Relaxed crystal structures

TlOsO3 (R-3), relaxed in r2SCAN+rVV10:
{"group": "R-3", "cell": {"a": 5.313, "c": 19.95}, "sites": [["Tl", "6c", 0, 0, 0.1259], ["Os", "6c", 0, 0, 0.3334], ["O", "18f", 0, 0.3821, 0.9477]]}

Tl4Os3TaO12 (C2), relaxed in r2SCAN+rVV10:
{"group": "C2", "cell": {"a": 12.702, "b": 7.338, "c": 7.387, "beta": 124.62}, "sites": [["Tl", "2a", 0, 0, 0], ["Tl", "2b", 0, 0.999, 0.5], ["Tl", "4c", 0.2279, 0.1956, 0.4808], ["Os", "2a", 0, 0.5096, 0], ["Os", "4c", 0.2497, 0.2619, 0.0012], ["Ta", "2b", 0, 0.5078, 0.5], ["O", "4c", 0.064, 0.5144, 0.3107], ["O", "4c", 0.1225, 0.3283, 0.0528], ["O", "4c", 0.1237, 0.7074, 0.0666], ["O", "4c", 0.1272, 0.3237, 0.6892], ["O", "4c", 0.1269, 0.7034, 0.6885], ["O", "4c", 0.1896, 0.0129, 0.9427]]}

TlFeO3 (P63/mmc), relaxed in r2SCAN+rVV10:
{"group": "P6_3/mmc", "cell": {"a": 3.392, "c": 12.43}, "sites": [["Tl", "2a", 0, 0, 0], ["Fe", "2c", "1/3", "2/3", 0.25], ["O", "2b", 0, 0, 0.25], ["O", "4f", "1/3", "2/3", 0.091]]}

TlFeO2 (P21), relaxed in r2SCAN+rVV10:
{"group": "P2_1", "cell": {"a": 7.997, "b": 5.72, "c": 9.327, "beta": 106.88}, "sites": [["Tl", "2a", 0.1647, 0, 0.0532], ["Tl", "2a", 0.2017, 0.4958, 0.292], ["Tl", "2a", 0.2986, 0.054, 0.7215], ["Fe", "2a", 0.0138, 0.5228, 0.6162], ["Fe", "2a", 0.4215, 0.5575, 0.8948], ["Fe", "2a", 0.4249, 0.0126, 0.3981], ["O", "2a", 0.0365, 0.3151, 0.4707], ["O", "2a", 0.1852, 0.932, 0.3229], ["O", "2a", 0.1945, 0.5015, 0.7893], ["O", "2a", 0.451, 0.7805, 0.0447], ["O", "2a", 0.4571, 0.1668, 0.2347], ["O", "2a", 0.4744, 0.2192, 0.5569]]}

KTl2Fe3O6 (P21), relaxed in r2SCAN+rVV10:
{"group": "P2_1", "cell": {"a": 8.017, "b": 5.716, "c": 9.447, "beta": 108.91}, "sites": [["Tl", "2a", 0.1589, 0.0118, 0.0507], ["Tl", "2a", 0.1973, 0.5, 0.3102], ["K", "2a", 0.3188, 0.0266, 0.7174], ["Fe", "2a", 0.0173, 0.5116, 0.6155], ["Fe", "2a", 0.4271, 0.5356, 0.8971], ["Fe", "2a", 0.4213, 0.0288, 0.3924], ["O", "2a", -0.004, 0.3174, 0.4532], ["O", "2a", 0.1809, 0.9607, 0.3253], ["O", "2a", 0.2087, 0.45, 0.779], ["O", "2a", 0.4269, 0.7806, 0.0257], ["O", "2a", 0.4413, 0.1721, 0.219], ["O", "2a", 0.4675, 0.2511, 0.5416]]}

RbTl2Fe3O6 (P21), relaxed in r2SCAN+rVV10:
{"group": "P2_1", "cell": {"a": 8.031, "b": 5.765, "c": 9.701, "beta": 108.91}, "sites": [["Tl", "2a", 0.1599, -0.0141, 0.0621], ["Tl", "2a", 0.1757, 0.508, 0.3082], ["Rb", "2a", 0.3221, 0.0477, 0.7097], ["Fe", "2a", 0.0157, 0.5266, 0.6143], ["Fe", "2a", 0.4281, 0.5547, 0.8972], ["Fe", "2a", 0.4209, 0.0671, 0.394], ["O", "2a", 0.0118, 0.3233, 0.465], ["O", "2a", 0.1889, 0.9641, 0.3401], ["O", "2a", 0.2058, 0.4959, 0.778], ["O", "2a", 0.4386, 0.7927, 0.0274], ["O", "2a", 0.4314, 0.1716, 0.2138], ["O", "2a", 0.4389, 0.3301, 0.5083]]}

CsTl2Fe3O6 (P21), relaxed in r2SCAN+rVV10:
{"group": "P2_1", "cell": {"a": 8.079, "b": 5.812, "c": 10.079, "beta": 110.25}, "sites": [["Tl", "2a", 0.1603, 0.982, 0.0691], ["Tl", "2a", 0.1568, 0.5407, 0.3103], ["Cs", "2a", 0.3378, 0.0843, 0.7094], ["Fe", "2a", 0.0146, 0.5628, 0.611], ["Fe", "2a", 0.4287, 0.5912, 0.8945], ["Fe", "2a", 0.4185, 0.1039, 0.397], ["O", "2a", 0.021, 0.3546, 0.4724], ["O", "2a", 0.1903, 0.9927, 0.3515], ["O", "2a", 0.2036, 0.5478, 0.7745], ["O", "2a", 0.4452, 0.8377, 0.0128], ["O", "2a", 0.4263, 0.1606, 0.2163], ["O", "2a", 0.4346, 0.3894, 0.4859]]}

CsTlFe2O4 (P1), relaxed in r2SCAN+rVV10:
{"group": "P1", "cell": {"a": 8.218, "b": 5.936, "c": 9.924, "alpha": 90.29, "beta": 109.96, "gamma": 89.84}, "sites": [["Tl", "1a", 0.165, 0.99, 0.06], ["Tl", "1a", 0.8353, 0.5012, 0.9419], ["Cs", "1a", 0.1724, 0.514, 0.3243], ["Tl", "1a", 0.8139, 0.0208, 0.6609], ["Cs", "1a", 0.3257, 0.0286, 0.7186], ["Cs", "1a", 0.6734, 0.5256, 0.2982], ["Fe", "1a", 0.0129, 0.511, 0.6294], ["Fe", "1a", 0.9778, 0.0093, 0.3966], ["Fe", "1a", 0.4254, 0.5402, 0.909], ["Fe", "1a", 0.5673, 0.0413, 0.1134], ["Fe", "1a", 0.4148, 0.0439, 0.4027], ["Fe", "1a", 0.5836, 0.5468, 0.618], ["O", "1a", -0.0179, 0.262, 0.5085], ["O", "1a", 0.9913, 0.7684, 0.5193], ["O", "1a", 0.1772, 0.0069, 0.3477], ["O", "1a", 0.8223, 0.5054, 0.6905], ["O", "1a", 0.2059, 0.4929, 0.7882], ["O", "1a", 0.7876, -0.0068, 0.2337], ["O", "1a", 0.4381, 0.788, 0.0279], ["O", "1a", 0.5453, 0.2852, 0.9944], ["O", "1a", 0.4241, 0.1325, 0.2231], ["O", "1a", 0.5613, 0.6264, 0.7947], ["O", "1a", 0.4926, 0.2823, 0.5284], ["O", "1a", 0.5244, 0.7872, 0.4921]]}

CsTl2Fe3O6 (P321), relaxed in r2SCAN+rVV10:
{"group": "P321", "cell": {"a": 5.603, "c": 14.537}, "sites": [["Cs", "2d", "1/3", "2/3", 0.0322], ["Tl", "2c", 0, 0, 0.38], ["Tl", "2d", "1/3", "2/3", 0.2845], ["Fe", "2c", 0, 0, 0.1293], ["Fe", "2d", "1/3", "2/3", 0.787], ["Fe", "2d", "1/3", "2/3", 0.5365], ["O", "1a", 0, 0, 0], ["O", "2d", "1/3", "2/3", 0.6619], ["O", "3f", 0.6416, 0, 0.5], ["O", "6g", 0.954, 0.665, 0.1691]]}
